Relaxed surfaces of GeTe2Sr4 (I-42d)

Miller indices refer to the conventional cell with roughly a = 9.8 Å, c = 9.8 Å. A slab's termination, or an adsorbate's site, needn't be the most stable one. Unless it was free, the lattice is the bulk crystal's, which may come from another functional.

A (100) slab (6 Ge, 24 Sr and 12 Te atoms), relaxed in r2SCAN+rVV10 with the first 18 atoms held:
42
Lattice="9.7377 0 0 0 10.0097 0 0 0 30.0066" pbc="T T F"
Sr 9.102 0.435 12.569
Sr 5.505 2.067 12.569
Te 8.66 3.754 13.169
Te 5.947 8.758 13.169
Sr 5.505 5.44 13.769
Sr 9.102 7.072 13.769
Te 2.434 6.256 14.526
Sr 1.834 2.937 14.968
Sr 3.035 9.575 14.968
Ge 0 0 15.604
Ge 4.869 2.502 15.604
Sr 7.904 2.937 16.239
Sr 6.703 9.575 16.239
Te 7.303 6.256 16.681
Sr 4.233 5.44 17.438
Sr 0.636 7.072 17.438
Te 1.078 3.754 18.038
Te 3.791 8.758 18.038
Te 1.106 3.337 8.319
Te 3.76 9.177 8.322
Sr 2.434 6.257 8.357
Sr 0.656 0.135 9.008
Sr 4.209 2.368 9.011
Te 7.303 1.252 9.814
Sr 8.005 4.48 9.969
Sr 6.598 8.034 9.971
Ge 4.806 5.189 10.576
Ge 0.06 7.326 10.575
Sr 1.808 4.488 11.455
Sr 3.058 8.026 11.46
Te 2.433 1.252 11.927
Sr 0.763 0.561 18.525
Sr 4.398 2.048 18.916
Te 7.433 1.028 19.643
Sr 6.726 7.717 19.665
Sr 7.826 4.375 20.132
Ge 4.852 5.253 20.412
Ge 0.009 7.021 20.599
Sr 3.011 7.872 21.023
Sr 2.018 4.378 21.111
Te 2.257 1.109 21.518
Sr 9.242 9.593 22.075

A (001) slab (6 Ge, 24 Sr and 12 Te atoms), relaxed in r2SCAN+rVV10:
42
Lattice="9.7377 0 0 0 9.7377 0 0 0 30.4146" pbc="T T F"
Te 3.666 7.157 7.702
Sr 2.716 4.214 8.476
Sr 6.598 5.869 8.546
Ge 9.517 4.862 9.257
Sr 0.737 7.715 9.262
Sr 9.052 1.963 9.595
Te 2.345 1.055 10.09
Te 7.38 8.834 10.06
Sr 4.221 7.876 10.871
Sr 5.379 1.727 11.119
Ge 4.848 4.801 11.351
Sr 1.791 4.226 11.934
Sr 7.872 5.452 11.894
Te 1.083 7.304 12.705
Te 8.63 2.413 12.822
Sr 1.818 0.624 13.494
Sr 7.887 9.062 13.479
Ge 4.854 0.009 13.898
Sr 5.505 3.043 14.382
Sr 4.217 6.739 14.359
Te 2.434 3.807 15.207
Te 7.303 5.977 15.207
Sr 9.101 3.043 16.033
Sr 0.652 6.739 16.056
Ge 0.014 0.009 16.516
Sr 3.05 0.624 16.921
Sr 6.719 9.062 16.936
Te 5.977 2.413 17.592
Te 3.786 7.304 17.71
Sr 3.078 4.226 18.481
Sr 6.735 5.452 18.52
Ge 0.02 4.801 19.064
Sr 9.228 1.727 19.296
Sr 0.648 7.876 19.544
Te 2.524 1.055 20.325
Te 7.227 8.834 20.355
Sr 5.555 1.963 20.819
Ge 5.09 4.862 21.158
Sr 4.132 7.715 21.152
Sr 2.152 4.214 21.939
Sr 8.009 5.869 21.868
Te 1.202 7.157 22.712

A (100) slab (6 Ge, 24 Sr and 12 Te atoms), relaxed in r2SCAN+rVV10 with the first 17 atoms held:
42
Lattice="9.7377 0 0 0 10.0097 0 0 0 29.5646" pbc="T T F"
Te 7.303 1.251 12.127
Sr 7.904 4.57 12.569
Sr 6.703 7.942 12.569
Ge 4.869 5.005 13.205
Ge 0 7.507 13.205
Sr 1.834 4.57 13.841
Sr 3.035 7.942 13.841
Te 2.434 1.251 14.283
Sr 9.102 0.435 15.039
Sr 5.505 2.067 15.039
Te 8.66 3.754 15.639
Te 5.947 8.758 15.639
Sr 5.505 5.44 16.239
Sr 9.102 7.072 16.239
Te 2.434 6.256 16.996
Sr 1.834 2.937 17.438
Sr 3.035 9.575 17.438
Sr 1.883 2.887 7.784
Sr 2.986 9.625 7.784
Ge 0.1 0.377 8.388
Ge 4.769 2.125 8.388
Sr 7.728 2.999 8.853
Sr 6.879 9.513 8.853
Te 7.303 6.256 9.484
Sr 4.319 5.345 10.191
Sr 0.55 7.167 10.191
Te 1.122 3.919 10.721
Te 3.746 8.593 10.721
Sr 0.643 0.566 11.396
Sr 4.226 1.937 11.396
Ge 4.861 2.516 18.045
Ge 0.007 9.996 18.045
Sr 7.837 3.012 18.865
Sr 6.77 9.5 18.865
Te 7.303 6.256 19.059
Sr 4.238 5.457 19.751
Sr 0.631 7.055 19.751
Te 1.506 3.891 20.705
Te 3.363 8.621 20.705
Sr 0.564 0.771 20.93
Sr 4.305 1.731 20.93
Te 7.303 1.251 21.665

A (101) slab (8 Ge, 32 Sr and 16 Te atoms), relaxed in r2SCAN+rVV10 with the first 26 atoms held:
56
Lattice="8.5124 0 0 2.6271 15.9751 0 0 0 29.3596" pbc="T T F"
Sr 7.155 3.182 11.91
Sr 4.213 11.17 11.91
Ge 0.998 5.24 12.062
Ge 6.568 13.227 12.062
Sr 2.842 7.654 12.821
Sr 7.098 7.697 12.796
Sr 8.412 15.641 12.821
Sr 4.155 15.685 12.796
Sr 2.626 3.329 13.934
Te 5.294 5.212 13.907
Sr 8.196 11.317 13.934
Te 2.352 13.199 13.907
Te 7.999 1.672 14.68
Te 5.056 9.66 14.68
Sr 8.469 5.191 15.425
Sr 5.526 13.178 15.425
Te 3.743 0.358 15.452
Te 9.313 8.346 15.452
Sr 3.939 6.888 16.538
Sr 9.509 14.876 16.538
Sr 5.452 2.91 16.564
Sr 2.509 10.897 16.564
Ge 2.312 4.324 17.297
Ge 7.881 12.311 17.297
Sr 1.195 1.403 17.45
Sr 6.765 9.39 17.45
Te 2.212 5.879 7.704
Sr 3.157 8.877 8.508
Te 3.823 12.07 8.514
Te 6.663 4.077 8.616
Sr 6.024 1.079 8.682
Sr 1.201 3.148 9.437
Sr 8.187 6.744 9.518
Sr 6.736 10.815 9.618
Sr 5.092 14.774 9.589
Sr 4.148 5.373 10.253
Ge 8.222 0.211 10.428
Ge 5.306 8.313 10.507
Sr 9.833 13.216 10.46
Te 3.836 1.761 11.048
Te 9.529 9.83 11.047
Te 3.648 13.851 18.216
Te 6.598 5.874 18.366
Sr 6.806 15.377 18.833
Ge 6.616 1.378 18.909
Ge 3.622 9.443 18.901
Sr 1.268 7.322 19.174
Sr 5.556 11.661 19.741
Sr 9.805 11.453 19.764
Sr 4.185 3.622 19.855
Sr 8.756 3.755 19.926
Sr 10.748 15.575 20.664
Te 2.278 1.165 20.766
Te 7.659 9.407 20.835
Sr 4.965 7.597 20.862
Te 2.46 5.661 21.672

A (112) slab (6 Ge, 24 Sr and 12 Te atoms), relaxed in r2SCAN+rVV10 with the first 16 atoms held:
42
Lattice="8.5124 0 0 0 13.7712 0 0 0 27.5452" pbc="T T F"
Sr 4.138 11.176 11.748
Sr 8.394 12.924 11.748
Sr 2.899 1.696 11.923
Sr 7.155 8.632 11.923
Ge 5.254 0 13.097
Ge 0.998 10.328 13.097
Te 3.743 4.402 13.546
Te 7.999 5.926 13.546
Sr 6.882 2.596 13.743
Sr 2.626 7.733 13.743
Te 1.038 0.959 14.674
Te 5.294 9.369 14.674
Sr 2.842 12.025 14.975
Sr 7.098 12.075 14.975
Sr 1.195 4.29 15.797
Sr 5.452 6.038 15.797
Sr 6.8 4.266 7.884
Sr 1.957 1.802 8.065
Sr 5.716 8.5 8.158
Ge 4.147 3.356 9.234
Ge 7.929 6.861 9.158
Te 2.477 12.78 9.447
Te 6.717 11.219 9.481
Sr 1.149 9.619 9.647
Sr 5.536 0.584 9.776
Te 8.274 2.445 10.448
Sr 1.716 5.266 10.463
Te 3.84 7.942 10.677
Sr 5.793 5.248 11.075
Sr 4.217 1.751 16.059
Sr 8.473 8.622 16.317
Ge 6.597 3.531 17.086
Ge 2.351 6.732 17.151
Te 5.238 12.661 17.628
Sr 7.976 0.943 17.706
Sr 3.889 9.315 17.741
Te 0.985 11.493 17.781
Te 6.387 7.645 18.828
Te 2.12 2.512 18.903
Sr 4.336 4.992 18.905
Sr 0.032 5.311 18.913
Sr 2.896 13.291 19.482

A (103) slab (8 Ge, 32 Sr and 16 Te atoms), relaxed in r2SCAN+rVV10 with the first 25 atoms held:
56
Lattice="9.7377 0 0 4.8689 15.4402 0 0 0 28.4486" pbc="T T F"
Te 7.303 0.064 12.297
Ge 4.869 4.056 12.252
Sr 7.904 9.933 12.423
Sr 1.834 4.798 12.457
Sr 4.233 12.485 12.468
Te 8.66 6.764 12.646
Sr 4.233 1.044 12.824
Sr 11.572 8.73 12.835
Sr 7.904 3.595 12.869
Ge 4.869 9.473 13.041
Te 7.303 13.465 12.996
Sr 10.374 13.014 14.013
Te 1.078 2.158 14.224
Sr 5.505 6.743 14.436
Ge 9.738 10.284 15.408
Te 2.434 6.292 15.453
Sr 7.904 0.722 15.579
Sr 4.233 3.273 15.625
Sr 6.703 11.027 15.613
Te 13.529 12.993 15.803
Sr 9.102 7.272 15.98
Sr 12.772 9.823 16.026
Sr 6.703 14.959 15.992
Ge 4.869 0.261 16.197
Te 7.303 4.253 16.152
Sr 0.769 0.572 7.865
Te 3.954 0.486 9.132
Te 7.246 9.126 9.113
Ge 4.847 13.457 9.291
Sr 3.028 3.787 9.353
Sr 9.213 6.368 9.415
Sr 11.666 13.984 9.44
Sr 4.126 10.26 9.575
Te 2.544 7.108 9.74
Sr 7.7 12.586 9.67
Ge 9.736 3.188 9.821
Sr 6.685 2.424 9.853
Te 10.76 11.374 10.948
Sr 5.522 6.991 10.974
Sr 0.625 0.479 11.381
Sr 10.378 3.858 17.073
Te 5.932 8.319 17.366
Sr 10.388 12.905 17.695
Ge 9.938 1.163 18.486
Te 7.248 12.553 18.538
Sr 6.813 1.735 18.815
Sr 2.864 7.136 18.821
Sr 9.023 9.51 18.871
Sr 6.809 5.749 19.003
Ge 9.726 6.279 19.125
Sr 3.262 0.355 19.188
Te 4.01 3.877 19.183
Te 12.174 10.432 19.201
Sr 13.918 13.564 19.257
Sr 10.631 3.653 20.507
Te 10.963 14.603 20.452

A (211) slab (6 Ge, 24 Sr and 12 Te atoms), relaxed in r2SCAN+rVV10 with the first 17 atoms held:
42
Lattice="8.5124 0 0 0.3155 13.9613 0 0 0 27.0337" pbc="T T F"
Sr 3.669 1.387 11.347
Sr 5.372 6.036 11.693
Sr 1.315 12.991 11.708
Te 6.843 0.646 12.672
Te 2.825 4.133 12.901
Sr 1.116 6.898 13.214
Ge 4.256 8.49 13.286
Te 8.472 10.334 13.343
Sr 5.298 11.852 13.388
Te 7.081 4.885 14.227
Ge 2.943 13.71 14.284
Sr 0.783 2.218 14.834
Sr 5.04 2.243 14.877
Sr 2.628 10.331 15.225
Sr 6.611 8.305 15.34
Sr 3.942 5.947 15.701
Sr 8.315 12.954 15.687
Sr 2.578 13.282 7.966
Sr 7.007 5.748 8.052
Te 4.451 7.461 8.689
Te 0.283 11.303 8.917
Sr 6.951 0.275 9.212
Sr 2.485 4.746 9.255
Te 5.468 3.263 9.38
Ge 1.237 1.653 9.457
Te 4.567 12.131 10.191
Ge 8.603 6.643 10.386
Sr 2.385 9.143 10.469
Sr 6.714 9.302 10.491
Sr 8.182 3.5 11.282
Te 1.316 7.643 16.732
Te 5.807 11.001 16.979
Sr 4.141 13.739 17.226
Sr 8.109 4.876 17.312
Ge 6.709 1.698 17.355
Te 2.454 3.048 17.575
Ge 5.817 6.727 18.279
Te 1.631 11.684 18.495
Sr 3.757 8.928 18.572
Sr 7.818 9.117 18.765
Sr 0.413 0.887 19.058
Sr 5.116 3.792 19.105

A (312) slab (8 Ge, 32 Sr and 16 Te atoms), relaxed in r2SCAN+rVV10 with the first 27 atoms held:
56
Lattice="8.5124 0 0 3.2581 21.2575 0 0 0 27.2225" pbc="T T F"
Sr 2.43 0.898 11.615
Te 4.454 13.956 11.697
Sr 8.514 19.493 11.654
Sr 3.984 17.524 12.148
Sr 2.355 6.928 12.187
Te 5.53 5.429 12.428
Ge 1.314 3.607 12.718
Ge 8.512 8.921 12.718
Sr 2.412 11.483 12.832
Sr 6.669 11.451 12.794
Sr 6.686 2.03 12.947
Sr 9.827 15.276 12.945
Te 11.653 20.513 13.158
Te 7.159 17.045 13.589
Sr 5.372 8.443 14.237
Te 4.139 0.243 14.32
Sr 8.198 5.78 14.277
Sr 3.669 3.811 14.771
Sr 5.298 14.473 14.809
Te 8.472 12.974 15.05
Ge 4.256 11.152 15.341
Ge 2.943 16.466 15.341
Sr 9.611 18.995 15.416
Sr 5.355 19.028 15.455
Sr 0.999 1.564 15.568
Sr 9.629 9.575 15.569
Te 2.825 6.8 15.781
Sr 7.306 21.199 8.071
Te 1.481 1.705 8.401
Te 1.059 6.54 9.051
Sr 2.594 14.775 9.222
Sr 11.323 20.425 9.506
Te 5.799 18.938 9.802
Sr 9.814 9.717 9.85
Sr 8.05 3.654 9.998
Sr 3.548 3.826 10.05
Ge 5.637 1.34 10.156
Ge 10.055 17.316 10.233
Sr 7.236 15.96 10.307
Te 8.789 12.858 10.431
Sr 6.858 7.595 10.581
Te 4.303 9.49 11.02
Te 6.876 3.458 16.195
Sr 2.722 13.462 16.796
Sr 8.074 16.171 17.094
Te 7.228 7.792 17.184
Sr 6.38 11.283 17.312
Sr 5.216 0.727 17.398
Te 11.455 20.485 17.571
Sr 0.833 5.047 17.832
Ge 2.927 2.869 17.882
Sr 4.888 5.323 17.928
Ge 7.103 18.992 17.938
Sr 4.228 17.283 18.247
Te 5.615 14.272 18.307
Sr 2.191 0.074 19.239
